Relaxed structures: SrMgAg5

Biaxial strain was applied to SrMgAg5 in the (001) plane. Positive strain is tensile. The atoms and the rest of the lattice relaxed, so that the only stress is the imposed one.

SrMgAg5 (I-4m2), relaxed in PBEsol:
{"group": "I-4m2", "cell": {"a": 7.183, "c": 5.421}, "sites": [["Ag", "2c", 0, 0.5, 0.25], ["Ag", "8g", 0.194, 0.194, 0.5], ["Mg", "2d", 0, 0.5, 0.75], ["Sr", "2a", 0, 0, 0]]}

SrMgAg5 (I-4m2), relaxed in HSE06:
{"group": "I-4m2", "cell": {"a": 7.358, "c": 5.515}, "sites": [["Ag", "2c", 0, 0.5, 0.25], ["Ag", "8g", 0.1932, 0.1932, 0.5], ["Mg", "2d", 0, 0.5, 0.75], ["Sr", "2a", 0, 0, 0]]}

SrMgAg5 (I-4m2), -1% biaxial strain in the (001) plane, relaxed in r2SCAN:
{"group": "I-4m2", "cell": {"a": 7.192, "c": 5.528}, "sites": [["Ag", "2c", 0, 0.5, 0.25], ["Ag", "8g", 0.1942, 0.1942, 0.5], ["Mg", "2d", 0, 0.5, 0.75], ["Sr", "2a", 0, 0, 0]]}

SrMgAg5 (I-4m2), -1% biaxial strain in the (001) plane, relaxed in PBEsol:
{"group": "I-4m2", "cell": {"a": 7.111, "c": 5.462}, "sites": [["Ag", "2c", 0, 0.5, 0.25], ["Ag", "8g", 0.1944, 0.1944, 0.5], ["Mg", "2d", 0, 0.5, 0.75], ["Sr", "2a", 0, 0, 0]]}

SrMgAg5 (I-4m2), -1% biaxial strain in the (001) plane, relaxed in HSE06:
{"group": "I-4m2", "cell": {"a": 7.284, "c": 5.559}, "sites": [["Ag", "2c", 0, 0.5, 0.25], ["Ag", "8g", 0.1936, 0.1936, 0.5], ["Mg", "2d", 0, 0.5, 0.75], ["Sr", "2a", 0, 0, 0]]}

SrMgAg5 (I-4m2), -0.5% biaxial strain in the (001) plane, relaxed in r2SCAN:
{"group": "I-4m2", "cell": {"a": 7.228, "c": 5.506}, "sites": [["Ag", "2c", 0, 0.5, 0.25], ["Ag", "8g", 0.194, 0.194, 0.5], ["Mg", "2d", 0, 0.5, 0.75], ["Sr", "2a", 0, 0, 0]]}

SrMgAg5 (I-4m2), -0.5% biaxial strain in the (001) plane, relaxed in PBEsol:
{"group": "I-4m2", "cell": {"a": 7.147, "c": 5.441}, "sites": [["Ag", "2c", 0, 0.5, 0.25], ["Ag", "8g", 0.1942, 0.1942, 0.5], ["Mg", "2d", 0, 0.5, 0.75], ["Sr", "2a", 0, 0, 0]]}

SrMgAg5 (I-4m2), -0.5% biaxial strain in the (001) plane, relaxed in HSE06:
{"group": "I-4m2", "cell": {"a": 7.32, "c": 5.536}, "sites": [["Ag", "2c", 0, 0.5, 0.25], ["Ag", "8g", 0.1934, 0.1934, 0.5], ["Mg", "2d", 0, 0.5, 0.75], ["Sr", "2a", 0, 0, 0]]}

SrMgAg5 (I-4m2), +0.5% biaxial strain in the (001) plane, relaxed in r2SCAN:
{"group": "I-4m2", "cell": {"a": 7.301, "c": 5.466}, "sites": [["Ag", "2c", 0, 0.5, 0.25], ["Ag", "8g", 0.1936, 0.1936, 0.5], ["Mg", "2d", 0, 0.5, 0.75], ["Sr", "2a", 0, 0, 0]]}

SrMgAg5 (I-4m2), +0.5% biaxial strain in the (001) plane, relaxed in PBEsol:
{"group": "I-4m2", "cell": {"a": 7.219, "c": 5.402}, "sites": [["Ag", "2c", 0, 0.5, 0.25], ["Ag", "8g", 0.1938, 0.1938, 0.5], ["Mg", "2d", 0, 0.5, 0.75], ["Sr", "2a", 0, 0, 0]]}

SrMgAg5 (I-4m2), +0.5% biaxial strain in the (001) plane, relaxed in HSE06:
{"group": "I-4m2", "cell": {"a": 7.394, "c": 5.497}, "sites": [["Ag", "2c", 0, 0.5, 0.25], ["Ag", "8g", 0.193, 0.193, 0.5], ["Mg", "2d", 0, 0.5, 0.75], ["Sr", "2a", 0, 0, 0]]}

SrMgAg5 (I-4m2), +1% biaxial strain in the (001) plane, relaxed in r2SCAN:
{"group": "I-4m2", "cell": {"a": 7.337, "c": 5.448}, "sites": [["Ag", "2c", 0, 0.5, 0.25], ["Ag", "8g", 0.1935, 0.1935, 0.5], ["Mg", "2d", 0, 0.5, 0.75], ["Sr", "2a", 0, 0, 0]]}

SrMgAg5 (I-4m2), +1% biaxial strain in the (001) plane, relaxed in PBEsol:
{"group": "I-4m2", "cell": {"a": 7.255, "c": 5.384}, "sites": [["Ag", "2c", 0, 0.5, 0.25], ["Ag", "8g", 0.1936, 0.1936, 0.5], ["Mg", "2d", 0, 0.5, 0.75], ["Sr", "2a", 0, 0, 0]]}

SrMgAg5 (I-4m2), +1% biaxial strain in the (001) plane, relaxed in HSE06:
{"group": "I-4m2", "cell": {"a": 7.431, "c": 5.479}, "sites": [["Ag", "2c", 0, 0.5, 0.25], ["Ag", "8g", 0.1929, 0.1929, 0.5], ["Mg", "2d", 0, 0.5, 0.75], ["Sr", "2a", 0, 0, 0]]}

SrMgAg5 (I-4m2), +1% biaxial strain in the (001) plane, other dimensions held, relaxed in r2SCAN:
{"group": "I-4m2", "cell": {"a": 7.337, "c": 5.486}, "sites": [["Ag", "2c", 0, 0.5, 0.25], ["Ag", "8g", 0.1934, 0.1934, 0.5], ["Mg", "2d", 0, 0.5, 0.75], ["Sr", "2a", 0, 0, 0]]}

SrMgAg5 (I-4m2), +1% biaxial strain in the (001) plane, other dimensions held, relaxed in PBEsol:
{"group": "I-4m2", "cell": {"a": 7.255, "c": 5.421}, "sites": [["Ag", "2c", 0, 0.5, 0.25], ["Ag", "8g", 0.1936, 0.1936, 0.5], ["Mg", "2d", 0, 0.5, 0.75], ["Sr", "2a", 0, 0, 0]]}

SrMgAg5 (I-4m2), +1% biaxial strain in the (001) plane, other dimensions held, relaxed in HSE06:
{"group": "I-4m2", "cell": {"a": 7.431, "c": 5.515}, "sites": [["Ag", "2c", 0, 0.5, 0.25], ["Ag", "8g", 0.1928, 0.1928, 0.5], ["Mg", "2d", 0, 0.5, 0.75], ["Sr", "2a", 0, 0, 0]]}
